Relaxed structures from a DFT study of these cases:
- HfCl4 adsorbed on α-cristobalite SiO2(101) with 4.9 Si-H per nm²
- the reaction Si-H* + HfCl4 → Si-Cl* + HfHCl3 on α-cristobalite SiO2(101) with 4.9 Si-H per nm²
- the reaction HfCl4 → HfCl3* + Cl* (opening one of the surface's Si-O bonds) on α-cristobalite SiO2(101) with 4.9 Si-H per nm²

They can include metastable forms and reference structures, such as a clean host or a free molecule. Learned potentials proposed many of the starting structures, and made any amorphous part.

A slab (Cl4H16HfO56Si32), relaxed in r2SCAN+rVV10 with the first 40 atoms held:
109
Lattice="12.8567 0 0 -2.0524 12.6918 0 0 0 27.5" pbc="T T F"
H 7.08 2.814 6
H 3.353 5.987 6
H -0.375 9.16 6
H 8.755 12.333 6
H 1.73 0.184 6.474
H 10.859 3.357 6.474
H 7.132 6.53 6.474
H 3.405 9.703 6.474
O 5.86 1.102 7.332
O 2.133 4.275 7.332
O 11.262 7.448 7.332
O 7.535 10.621 7.332
Si 6.589 2.542 7.355
Si 2.862 5.715 7.355
Si -0.866 8.888 7.355
Si 8.264 12.061 7.355
Si 2.254 0.294 7.843
O 9.266 0.518 7.774
Si 11.383 3.467 7.843
O 5.539 3.691 7.774
Si 7.656 6.64 7.843
O 1.812 6.864 7.774
Si 3.929 9.813 7.843
O 10.942 10.037 7.774
O 0 2.816 7.898
O 9.129 5.989 7.898
O 5.402 9.162 7.898
O 1.675 12.335 7.898
Si 5.232 0.017 8.345
O 2.383 1.84 8.29
Si 1.505 3.19 8.345
O 11.512 5.013 8.29
Si 10.634 6.363 8.345
O 7.785 8.186 8.29
Si 6.907 9.536 8.345
O 4.058 11.358 8.29
O 7.806 2.577 8.414
O 4.078 5.75 8.414
O 0.351 8.923 8.414
O 9.48 12.096 8.414
Si 9.104 1.719 8.845
Si 5.377 4.893 8.844
Si 1.648 8.065 8.845
Si 10.778 11.238 8.845
O 10.408 2.673 8.866
O 6.681 5.846 8.865
O 2.953 9.018 8.865
O -0.774 12.193 8.865
O 5.27 0.642 9.835
O 1.536 3.818 9.835
O 10.667 6.989 9.836
O 6.938 10.163 9.835
O 8.898 1.121 10.328
O 5.178 4.301 10.332
O 1.439 7.473 10.33
O 10.576 10.645 10.33
Si 4.706 0.371 11.321
O 0.226 2.113 11.326
Si 0.974 3.545 11.321
O 9.356 5.284 11.322
Si 10.106 6.716 11.323
O 5.626 8.455 11.317
Si 6.376 9.888 11.322
O 1.898 11.634 11.327
O 3.67 1.543 11.721
O -0.065 4.707 11.736
O 9.065 7.878 11.735
O 5.336 11.05 11.738
Si 9.509 1.275 11.816
Si 5.785 4.459 11.82
Si 2.05 7.627 11.818
Si -1.673 10.8 11.819
O 10.977 0.607 11.893
O 7.251 3.794 11.914
O 3.516 6.955 11.887
O -0.206 10.131 11.9
O 9.661 2.829 12.235
O 2.203 9.18 12.242
O -1.523 12.353 12.245
Si 12.483 1.002 12.342
Si 8.767 4.174 12.346
O 5.919 6.01 12.259
Si 5.018 7.356 12.341
Si 1.302 10.522 12.343
O 5.907 0.402 12.402
O 2.182 3.577 12.396
O 11.308 6.745 12.403
O 7.578 9.915 12.402
O 8.521 0.515 12.839
Si 3.493 2.725 12.818
O 4.796 3.692 12.842
Si -0.233 5.897 12.828
O 1.063 6.865 12.841
Si 8.896 9.07 12.826
O 10.193 10.037 12.837
Si 5.168 12.244 12.828
H 12.516 1.514 13.72
H 8.826 4.68 13.724
H 5.044 7.884 13.712
H 1.341 11.033 13.722
H 3.309 2.167 14.161
H -0.412 5.355 14.179
H 8.719 8.531 14.177
H 4.986 11.705 14.18
Cl 3.365 5.217 15.429
Cl 6.986 6.224 15.637
Cl 6.177 2.549 15.665
Hf 5.437 4.646 16.273
Cl 5.289 4.697 18.565

A slab (Cl4H16HfO56Si32), relaxed in r2SCAN+rVV10 with the first 40 atoms held:
109
Lattice="12.8567 0 0 -2.0524 12.6918 0 0 0 27.5" pbc="T T F"
H 7.08 2.814 6
H 3.353 5.987 6
H -0.375 9.16 6
H 8.755 12.333 6
H 1.73 0.184 6.474
H 10.859 3.357 6.474
H 7.132 6.53 6.474
H 3.405 9.703 6.474
O 5.86 1.102 7.332
O 2.133 4.275 7.332
O 11.262 7.448 7.332
O 7.535 10.621 7.332
Si 6.589 2.542 7.355
Si 2.862 5.715 7.355
Si -0.866 8.888 7.355
Si 8.264 12.061 7.355
Si 2.254 0.294 7.843
O 9.266 0.518 7.774
Si 11.383 3.467 7.843
O 5.539 3.691 7.774
Si 7.656 6.64 7.843
O 1.812 6.864 7.774
Si 3.929 9.813 7.843
O 10.942 10.037 7.774
O 0 2.816 7.898
O 9.129 5.989 7.898
O 5.402 9.162 7.898
O 1.675 12.335 7.898
Si 5.232 0.017 8.345
O 2.383 1.84 8.29
Si 1.505 3.19 8.345
O 11.512 5.013 8.29
Si 10.634 6.363 8.345
O 7.785 8.186 8.29
Si 6.907 9.536 8.345
O 4.058 11.358 8.29
O 7.806 2.577 8.414
O 4.078 5.75 8.414
O 0.351 8.923 8.414
O 9.48 12.096 8.414
Si 9.104 1.72 8.844
Si 5.375 4.892 8.845
Si 1.649 8.065 8.845
Si 10.778 11.238 8.845
O 10.408 2.674 8.866
O 6.68 5.845 8.865
O 2.953 9.019 8.865
O -0.775 12.192 8.865
O 5.263 0.643 9.835
O 1.537 3.816 9.836
O 10.665 6.991 9.835
O 6.947 10.16 9.835
O 8.906 1.128 10.332
O 5.165 4.301 10.33
O 1.446 7.473 10.33
O 10.573 10.641 10.328
Si 4.696 0.373 11.32
O 0.216 2.114 11.318
Si 0.97 3.544 11.321
O 9.342 5.29 11.316
Si 10.098 6.719 11.32
O 5.616 8.469 11.327
Si 6.378 9.894 11.319
O 1.892 11.634 11.323
O 3.66 1.539 11.731
O -0.069 4.709 11.731
O 9.061 7.885 11.733
O 5.347 11.074 11.71
Si 9.507 1.293 11.821
Si 5.772 4.458 11.819
Si 2.05 7.629 11.821
Si -1.677 10.797 11.818
O 10.971 0.624 11.927
O 7.237 3.785 11.894
O 3.516 6.96 11.906
O -0.211 10.128 11.9
O 5.926 6.012 12.239
O 2.2 9.183 12.244
O -1.526 12.352 12.233
Si 12.491 1.005 12.347
O 9.644 2.845 12.252
Si 8.741 4.188 12.34
Si 5.025 7.354 12.345
Si 1.297 10.524 12.343
O 5.899 0.402 12.401
O 2.169 3.569 12.405
O 11.299 6.742 12.403
O 7.574 9.921 12.405
O 8.51 0.536 12.845
Si 3.489 2.726 12.827
O 4.782 3.698 12.841
Si -0.239 5.898 12.824
O 1.056 6.868 12.837
Si 8.891 9.074 12.828
O 10.189 10.04 12.84
Si 5.164 12.247 12.816
H 12.56 1.513 13.724
H 8.77 4.713 13.713
H 5.068 7.865 13.723
H 1.334 11.038 13.72
H 3.312 2.181 14.176
H -0.414 5.357 14.175
H 8.712 8.53 14.178
H 4.988 11.676 14.153
Cl 7.983 11.994 15.522
Cl 7.108 1.874 15.574
Cl 10.693 3.01 15.619
Hf 9.248 1.34 16.261
Cl 9.236 1.278 18.557

A slab (Cl4H16HfO56Si32), relaxed in r2SCAN+rVV10 with the first 40 atoms held:
109
Lattice="12.8567 0 0 -2.0524 12.6918 0 0 0 27.5" pbc="T T F"
H 7.08 2.814 6
H 3.353 5.987 6
H -0.375 9.16 6
H 8.755 12.333 6
H 1.73 0.184 6.474
H 10.859 3.357 6.474
H 7.132 6.53 6.474
H 3.405 9.703 6.474
O 5.86 1.102 7.332
O 2.133 4.275 7.332
O 11.262 7.448 7.332
O 7.535 10.621 7.332
Si 6.589 2.542 7.355
Si 2.862 5.715 7.355
Si -0.866 8.888 7.355
Si 8.264 12.061 7.355
Si 2.254 0.294 7.843
O 9.266 0.518 7.774
Si 11.383 3.467 7.843
O 5.539 3.691 7.774
Si 7.656 6.64 7.843
O 1.812 6.864 7.774
Si 3.929 9.813 7.843
O 10.942 10.037 7.774
O 0 2.816 7.898
O 9.129 5.989 7.898
O 5.402 9.162 7.898
O 1.675 12.335 7.898
Si 5.232 0.017 8.345
O 2.383 1.84 8.29
Si 1.505 3.19 8.345
O 11.512 5.013 8.29
Si 10.634 6.363 8.345
O 7.785 8.186 8.29
Si 6.907 9.536 8.345
O 4.058 11.358 8.29
O 7.806 2.577 8.414
O 4.078 5.75 8.414
O 0.351 8.923 8.414
O 9.48 12.096 8.414
Si 9.104 1.719 8.846
Si 5.376 4.892 8.846
Si 1.649 8.065 8.846
Si 10.78 11.24 8.842
O 10.408 2.673 8.865
O 6.68 5.847 8.865
O 2.953 9.019 8.865
O -0.774 12.193 8.865
O 5.264 0.642 9.836
O 1.533 3.814 9.836
O 10.67 6.987 9.835
O 6.932 10.162 9.836
O 8.901 1.124 10.331
O 5.175 4.3 10.332
O 1.446 7.473 10.332
O 10.58 10.648 10.328
Si 4.698 0.379 11.323
O 0.208 2.124 11.332
Si 0.966 3.551 11.323
O 9.341 5.282 11.317
Si 10.102 6.705 11.316
O 5.599 8.461 11.319
Si 6.348 9.891 11.314
O 1.892 11.64 11.332
O 3.66 1.547 11.725
O -0.067 4.723 11.729
O 9.055 7.877 11.71
O 5.323 11.06 11.731
Si 9.503 1.28 11.824
Si 5.775 4.459 11.825
Si 2.045 7.63 11.826
Si -1.665 10.814 11.814
O 10.97 0.61 11.907
O 7.24 3.787 11.912
O 3.507 6.952 11.916
O -0.206 10.137 11.91
O 9.651 2.834 12.245
O 5.925 6.015 12.241
O 2.203 9.185 12.241
O -1.526 12.364 12.245
Si 8.751 4.176 12.348
Si 5.016 7.351 12.349
O 5.899 0.41 12.404
Si 12.475 1.011 12.352
O 2.169 3.577 12.403
O 11.289 6.742 12.407
O 7.558 9.91 12.394
Si 1.305 10.527 12.352
O 8.512 0.517 12.84
Si 3.486 2.731 12.825
O 4.78 3.702 12.841
Si -0.244 5.903 12.833
O 1.044 6.882 12.844
Si 8.894 9.091 12.76
O 10.184 10.045 12.818
Si 5.159 12.249 12.831
H 12.515 1.519 13.731
H 8.802 4.699 13.721
H 5.068 7.872 13.723
H 1.346 11.035 13.731
H 8.718 8.508 14.11
H 3.306 2.181 14.171
H -0.421 5.35 14.178
H 4.976 11.7 14.177
Cl 8.377 11.035 15.626
Cl 11.214 8.327 15.665
Cl 7.509 7.285 16.279
Hf 9.103 8.963 16.382
Cl 9.385 9.292 18.641

A slab (Cl4H16HfO56Si32), relaxed in r2SCAN+rVV10 with the first 40 atoms held:
109
Lattice="12.8567 0 0 -2.0524 12.6918 0 0 0 27.5" pbc="T T F"
H 7.08 2.814 6
H 3.353 5.987 6
H -0.375 9.16 6
H 8.755 12.333 6
H 1.73 0.184 6.474
H 10.859 3.357 6.474
H 7.132 6.53 6.474
H 3.405 9.703 6.474
O 5.86 1.102 7.332
O 2.133 4.275 7.332
O 11.262 7.448 7.332
O 7.535 10.621 7.332
Si 6.589 2.542 7.355
Si 2.862 5.715 7.355
Si -0.866 8.888 7.355
Si 8.264 12.061 7.355
Si 2.254 0.294 7.843
O 9.266 0.518 7.774
Si 11.383 3.467 7.843
O 5.539 3.691 7.774
Si 7.656 6.64 7.843
O 1.812 6.864 7.774
Si 3.929 9.813 7.843
O 10.942 10.037 7.774
O 0 2.816 7.898
O 9.129 5.989 7.898
O 5.402 9.162 7.898
O 1.675 12.335 7.898
Si 5.232 0.017 8.345
O 2.383 1.84 8.29
Si 1.505 3.19 8.345
O 11.512 5.013 8.29
Si 10.634 6.363 8.345
O 7.785 8.186 8.29
Si 6.907 9.536 8.345
O 4.058 11.358 8.29
O 7.806 2.577 8.414
O 4.078 5.75 8.414
O 0.351 8.923 8.414
O 9.48 12.096 8.414
Si 9.104 1.719 8.845
Si 5.376 4.892 8.846
Si 1.648 8.065 8.845
Si 10.778 11.238 8.845
O 10.408 2.673 8.866
O 6.68 5.846 8.865
O 2.953 9.018 8.865
O -0.774 12.193 8.865
O 5.27 0.641 9.835
O 1.533 3.82 9.833
O 10.668 6.992 9.835
O 6.94 10.165 9.835
O 8.898 1.121 10.328
O 5.179 4.299 10.335
O 1.438 7.474 10.33
O 10.576 10.646 10.331
Si 4.706 0.378 11.322
O 0.231 2.118 11.334
Si 0.976 3.552 11.321
O 9.354 5.288 11.317
Si 10.104 6.719 11.32
O 5.619 8.463 11.314
Si 6.374 9.892 11.32
O 1.894 11.644 11.335
O 3.675 1.555 11.718
O -0.065 4.713 11.735
O 9.063 7.882 11.73
O 5.337 11.058 11.734
Si 9.511 1.278 11.814
Si 5.786 4.464 11.823
Si 2.048 7.631 11.818
Si -1.674 10.802 11.82
O 10.979 0.611 11.891
O 7.253 3.799 11.92
O 3.513 6.959 11.89
O -0.207 10.133 11.903
O 9.663 2.833 12.229
O 5.918 6.017 12.249
O 2.203 9.185 12.238
O -1.523 12.355 12.245
Si 12.484 1.004 12.345
Si 8.771 4.178 12.343
Si 5.016 7.361 12.337
Si 1.301 10.526 12.346
O 5.908 0.409 12.403
O 2.189 3.592 12.389
O 11.303 6.747 12.404
O 7.575 9.915 12.402
O 8.523 0.521 12.839
Si 3.494 2.735 12.818
Si -0.235 5.903 12.828
O 1.058 6.874 12.841
Si 8.893 9.071 12.824
O 10.189 10.04 12.837
Si 5.17 12.249 12.827
O 4.802 3.698 12.853
H 12.514 1.513 13.724
H 8.839 4.683 13.721
H 5.047 7.889 13.709
H 1.339 11.031 13.727
H 3.296 2.175 14.157
H -0.413 5.359 14.179
H 8.717 8.529 14.174
H 4.988 11.708 14.177
Cl 3.258 5.308 15.336
Cl 6.934 6.133 15.593
Cl 5.891 2.526 15.901
Hf 5.269 4.71 16.299
Cl 5.046 4.973 18.57

A slab (Cl4H16HfO56Si32), relaxed in r2SCAN+rVV10 with the first 40 atoms held:
109
Lattice="12.8567 0 0 -2.0524 12.6918 0 0 0 27.5" pbc="T T F"
H 7.08 2.814 6
H 3.353 5.987 6
H -0.375 9.16 6
H 8.755 12.333 6
H 1.73 0.184 6.474
H 10.859 3.357 6.474
H 7.132 6.53 6.474
H 3.405 9.703 6.474
O 5.86 1.102 7.332
O 2.133 4.275 7.332
O 11.262 7.448 7.332
O 7.535 10.621 7.332
Si 6.589 2.542 7.355
Si 2.862 5.715 7.355
Si -0.866 8.888 7.355
Si 8.264 12.061 7.355
Si 2.254 0.294 7.843
O 9.266 0.518 7.774
Si 11.383 3.467 7.843
O 5.539 3.691 7.774
Si 7.656 6.64 7.843
O 1.812 6.864 7.774
Si 3.929 9.813 7.843
O 10.942 10.037 7.774
O 0 2.816 7.898
O 9.129 5.989 7.898
O 5.402 9.162 7.898
O 1.675 12.335 7.898
Si 5.232 0.017 8.345
O 2.383 1.84 8.29
Si 1.505 3.19 8.345
O 11.512 5.013 8.29
Si 10.634 6.363 8.345
O 7.785 8.186 8.29
Si 6.907 9.536 8.345
O 4.058 11.358 8.29
O 7.806 2.577 8.414
O 4.078 5.75 8.414
O 0.351 8.923 8.414
O 9.48 12.096 8.414
Si 9.105 1.721 8.843
Si 5.376 4.892 8.846
Si 1.649 8.065 8.846
Si 10.778 11.238 8.846
O 10.409 2.674 8.866
O 6.68 5.846 8.865
O 2.953 9.02 8.864
O -0.774 12.192 8.865
O 5.257 0.644 9.835
O 1.537 3.816 9.835
O 10.662 6.987 9.836
O 6.945 10.16 9.835
O 8.905 1.129 10.33
O 5.173 4.299 10.331
O 1.448 7.474 10.332
O 10.574 10.646 10.331
Si 4.677 0.372 11.314
O 0.224 2.119 11.331
Si 0.974 3.551 11.323
O 9.342 5.293 11.333
Si 10.098 6.722 11.324
O 5.619 8.453 11.318
Si 6.378 9.877 11.316
O 1.879 11.632 11.32
O 3.649 1.539 11.735
O -0.066 4.716 11.727
O 9.063 7.892 11.731
O 5.33 11.048 11.708
Si 9.519 1.292 11.815
Si 5.778 4.452 11.823
Si 2.05 7.631 11.824
Si -1.68 10.802 11.824
O 10.979 0.618 11.905
O 7.244 3.783 11.904
O 3.515 6.96 11.91
O -0.217 10.125 11.909
O 9.656 2.841 12.248
O 5.925 6.006 12.247
O 2.199 9.186 12.244
O -1.522 12.356 12.241
Si 5.026 7.349 12.348
Si 1.291 10.523 12.348
O 5.89 0.395 12.39
Si 12.49 1.007 12.35
O 2.176 3.583 12.403
Si 8.75 4.182 12.352
O 11.301 6.75 12.402
O 7.566 9.916 12.407
O 8.517 0.519 12.821
Si 3.486 2.729 12.831
O 4.788 3.688 12.84
Si -0.239 5.902 12.825
O 1.056 6.872 12.841
Si 8.888 9.075 12.833
O 10.178 10.051 12.843
Si 5.169 12.262 12.759
H 12.529 1.515 13.729
H 8.787 4.69 13.73
H 5.074 7.872 13.721
H 1.335 11.045 13.722
H 4.987 11.676 14.106
H 3.302 2.183 14.179
H -0.419 5.354 14.172
H 8.71 8.524 14.179
Cl 6.694 1.52 15.619
Cl 7.398 11.434 15.75
Cl 3.649 10.485 16.224
Hf 5.281 12.121 16.398
Cl 5.485 12.435 18.667

A slab (Cl4H16HfO56Si32), relaxed in r2SCAN+rVV10 with the first 40 atoms held:
109
Lattice="12.8567 0 0 -2.0524 12.6918 0 0 0 27.5" pbc="T T F"
H 7.08 2.814 6
H 3.353 5.987 6
H -0.375 9.16 6
H 8.755 12.333 6
H 1.73 0.184 6.474
H 10.859 3.357 6.474
H 7.132 6.53 6.474
H 3.405 9.703 6.474
O 5.86 1.102 7.332
O 2.133 4.275 7.332
O 11.262 7.448 7.332
O 7.535 10.621 7.332
Si 6.589 2.542 7.355
Si 2.862 5.715 7.355
Si -0.866 8.888 7.355
Si 8.264 12.061 7.355
Si 2.254 0.294 7.843
O 9.266 0.518 7.774
Si 11.383 3.467 7.843
O 5.539 3.691 7.774
Si 7.656 6.64 7.843
O 1.812 6.864 7.774
Si 3.929 9.813 7.843
O 10.942 10.037 7.774
O 0 2.816 7.898
O 9.129 5.989 7.898
O 5.402 9.162 7.898
O 1.675 12.335 7.898
Si 5.232 0.017 8.345
O 2.383 1.84 8.29
Si 1.505 3.19 8.345
O 11.512 5.013 8.29
Si 10.634 6.363 8.345
O 7.785 8.186 8.29
Si 6.907 9.536 8.345
O 4.058 11.358 8.29
O 7.806 2.577 8.414
O 4.078 5.75 8.414
O 0.351 8.923 8.414
O 9.48 12.096 8.414
Si 9.104 1.718 8.845
Si 5.376 4.892 8.845
Si 1.648 8.065 8.845
Si 10.778 11.238 8.845
O 10.408 2.673 8.865
O 6.68 5.846 8.865
O 2.953 9.018 8.864
O -0.774 12.192 8.864
O 5.273 0.64 9.834
O 1.537 3.815 9.837
O 10.665 6.989 9.836
O 6.939 10.166 9.834
O 8.897 1.123 10.328
O 5.178 4.3 10.333
O 1.438 7.474 10.329
O 10.575 10.647 10.33
Si 4.701 0.384 11.319
O 0.211 2.123 11.328
Si 0.967 3.551 11.322
O 9.337 5.293 11.319
Si 10.095 6.721 11.32
O 5.604 8.474 11.312
Si 6.367 9.899 11.318
O 1.878 11.655 11.333
O 3.679 1.574 11.701
O -0.067 4.721 11.727
O 9.059 7.89 11.726
O 5.334 11.069 11.727
Si 9.502 1.283 11.818
Si 5.777 4.475 11.823
Si 2.042 7.637 11.819
Si -1.681 10.807 11.822
O 10.968 0.613 11.902
O 7.238 3.802 11.934
O 3.506 6.962 11.901
O -0.215 10.137 11.91
O 9.653 2.838 12.229
O 5.919 6.03 12.238
O 2.198 9.193 12.232
O -1.53 12.361 12.242
Si 12.475 1.009 12.345
Si 8.759 4.182 12.348
Si 5.012 7.369 12.338
Si 1.295 10.533 12.346
O 5.896 0.408 12.406
O 2.166 3.578 12.407
O 11.293 6.745 12.406
O 7.565 9.918 12.403
O 8.511 0.528 12.842
Si 3.49 2.738 12.816
Si -0.241 5.906 12.825
O 1.048 6.883 12.841
Si 8.886 9.076 12.822
O 10.179 10.049 12.837
Si 5.162 12.253 12.827
O 4.774 3.732 12.852
H 12.515 1.52 13.724
H 8.835 4.69 13.724
H 5.047 7.89 13.712
H 1.34 11.037 13.727
H 3.32 2.153 14.148
H -0.415 5.357 14.174
H 8.712 8.531 14.172
H 4.983 11.704 14.174
Cl 6.505 2.422 15.382
Cl 6.948 6.164 15.597
Cl 3.466 4.778 15.857
Hf 5.692 4.372 16.306
Cl 5.934 4.208 18.584

A slab (ClH15O56Si32), relaxed in r2SCAN+rVV10 with the first 40 atoms held:
104
Lattice="12.8567 0 0 -2.0524 12.6918 0 0 0 27.5" pbc="T T F"
H 7.08 2.814 6
H 3.353 5.987 6
H -0.375 9.16 6
H 8.755 12.333 6
H 1.73 0.184 6.474
H 10.859 3.357 6.474
H 7.132 6.53 6.474
H 3.405 9.703 6.474
O 5.86 1.102 7.332
O 2.133 4.275 7.332
O 11.262 7.448 7.332
O 7.535 10.621 7.332
Si 6.589 2.542 7.355
Si 2.862 5.715 7.355
Si -0.866 8.888 7.355
Si 8.264 12.061 7.355
Si 2.254 0.295 7.843
O 9.267 0.518 7.773
Si 11.383 3.467 7.843
O 5.539 3.691 7.773
Si 7.656 6.64 7.843
O 1.812 6.864 7.773
Si 3.929 9.813 7.843
O 10.941 10.037 7.773
O 0 2.816 7.898
O 9.129 5.989 7.898
O 5.402 9.162 7.898
O 1.675 12.335 7.898
Si 5.232 0.017 8.345
O 2.383 1.84 8.29
Si 1.505 3.19 8.345
O 11.512 5.013 8.29
Si 10.634 6.363 8.345
O 7.785 8.186 8.29
Si 6.907 9.536 8.345
O 4.058 11.358 8.29
O 7.806 2.577 8.414
O 4.078 5.75 8.414
O 0.351 8.923 8.414
O 9.481 12.096 8.414
Si 9.104 1.72 8.845
Si 5.376 4.892 8.845
Si 1.649 8.065 8.846
Si 10.779 11.238 8.845
O 10.408 2.673 8.866
O 6.68 5.846 8.865
O 2.953 9.02 8.864
O -0.774 12.192 8.865
O 5.257 0.644 9.835
O 1.538 3.818 9.834
O 10.667 6.993 9.834
O 6.945 10.159 9.834
O 8.901 1.13 10.333
O 5.175 4.297 10.33
O 1.45 7.472 10.331
O 10.575 10.647 10.331
Si 4.712 0.38 11.328
O 0.25 2.105 11.329
Si 0.985 3.544 11.323
O 9.361 5.284 11.319
Si 10.108 6.717 11.321
O 5.625 8.474 11.346
Si 6.392 9.894 11.324
O 1.934 11.632 11.365
O -0.066 4.697 11.737
O 9.065 7.876 11.738
O 5.359 11.077 11.71
Si 9.524 1.287 11.816
O 3.674 1.538 11.75
Si 5.789 4.459 11.817
Si 2.06 7.622 11.821
Si -1.662 10.795 11.817
O 10.989 0.619 11.886
O 7.255 3.786 11.893
O 3.528 6.955 11.896
O -0.191 10.136 11.878
O 9.663 2.837 12.248
O 5.941 6.014 12.232
Si 12.497 1 12.345
Si 8.761 4.18 12.341
O 2.208 9.172 12.253
O -1.519 12.346 12.252
O 5.944 0.438 12.379
O 2.192 3.586 12.396
O 11.314 6.746 12.397
Si 5.032 7.35 12.352
O 7.599 9.933 12.395
Si 1.31 10.515 12.361
O 8.543 0.517 12.845
Si 3.503 2.738 12.833
O 4.803 3.7 12.843
Si -0.231 5.893 12.825
O 1.071 6.852 12.837
Si 8.905 9.072 12.828
O 10.214 10.022 12.838
Si 5.189 12.266 12.787
H 12.523 1.513 13.723
H 8.797 4.697 13.717
H 5.066 7.843 13.735
H 1.317 11.012 13.743
H 3.315 2.204 14.186
H -0.416 5.356 14.176
H 8.714 8.535 14.178
Cl 4.898 11.479 14.635

A slab (H16O56Si32), relaxed in r2SCAN+rVV10 with the first 40 atoms held:
104
Lattice="12.8567 0 0 -2.0524 12.6918 0 0 0 27.5" pbc="T T F"
H 7.08 2.814 6
H 3.353 5.987 6
H -0.375 9.16 6
H 8.755 12.333 6
H 1.73 0.184 6.474
H 10.859 3.357 6.474
H 7.132 6.53 6.474
H 3.405 9.703 6.474
O 5.86 1.102 7.332
O 2.133 4.275 7.332
O 11.262 7.448 7.332
O 7.535 10.621 7.332
Si 6.589 2.542 7.355
Si 2.862 5.715 7.355
Si -0.866 8.888 7.355
Si 8.264 12.061 7.355
Si 2.254 0.294 7.843
O 9.266 0.518 7.774
Si 11.383 3.467 7.843
O 5.539 3.691 7.774
Si 7.656 6.64 7.843
O 1.812 6.864 7.774
Si 3.929 9.813 7.843
O 10.942 10.037 7.774
O 0 2.816 7.898
O 9.129 5.989 7.898
O 5.402 9.162 7.898
O 1.675 12.335 7.898
Si 5.232 0.017 8.345
O 2.383 1.84 8.29
Si 1.505 3.19 8.345
O 11.512 5.013 8.29
Si 10.634 6.363 8.345
O 7.785 8.186 8.29
Si 6.907 9.536 8.345
O 4.058 11.358 8.29
O 7.806 2.577 8.414
O 4.078 5.75 8.414
O 0.351 8.923 8.414
O 9.48 12.096 8.414
Si 9.104 1.719 8.845
Si 5.376 4.892 8.845
Si 1.649 8.065 8.845
Si 10.778 11.238 8.845
O 10.408 2.673 8.866
O 6.68 5.846 8.865
O 2.953 9.019 8.865
O -0.774 12.192 8.865
O 5.265 0.643 9.835
O 1.538 3.816 9.835
O 10.667 6.989 9.836
O 6.94 10.162 9.835
O 8.9 1.126 10.33
O 5.172 4.299 10.33
O 1.445 7.471 10.33
O 10.575 10.645 10.33
Si 4.704 0.368 11.322
O 0.229 2.109 11.324
Si 0.977 3.541 11.322
O 9.358 5.281 11.324
Si 10.106 6.714 11.322
O 5.631 8.454 11.322
Si 6.379 9.886 11.322
O 1.903 11.628 11.324
O 3.663 1.53 11.735
O -0.065 4.702 11.735
O 9.065 7.875 11.735
O 5.337 11.047 11.735
Si 9.51 1.278 11.819
Si 5.783 4.452 11.819
Si 2.055 7.624 11.819
Si -1.672 10.797 11.819
O 10.977 0.61 11.895
O 7.25 3.783 11.895
O 3.522 6.955 11.896
O -0.205 10.129 11.897
O 9.657 2.83 12.247
O 5.931 6.004 12.246
O 2.203 9.176 12.246
O -1.524 12.35 12.247
Si 12.485 1.001 12.342
Si 8.758 4.173 12.342
Si 5.03 7.347 12.341
Si 1.303 10.519 12.342
O 5.909 0.399 12.4
O 2.181 3.572 12.4
O 11.311 6.745 12.4
O 7.582 9.917 12.4
O 8.522 0.511 12.838
Si 3.496 2.723 12.825
O 4.795 3.686 12.839
Si -0.232 5.895 12.825
O 1.068 6.859 12.839
Si 8.897 9.067 12.825
O 10.196 10.032 12.838
Si 5.17 12.241 12.825
H 12.52 1.515 13.719
H 8.793 4.688 13.719
H 5.066 7.862 13.718
H 1.339 11.033 13.72
H 3.313 2.183 14.176
H -0.413 5.355 14.176
H 8.716 8.527 14.176
H 4.987 11.701 14.176
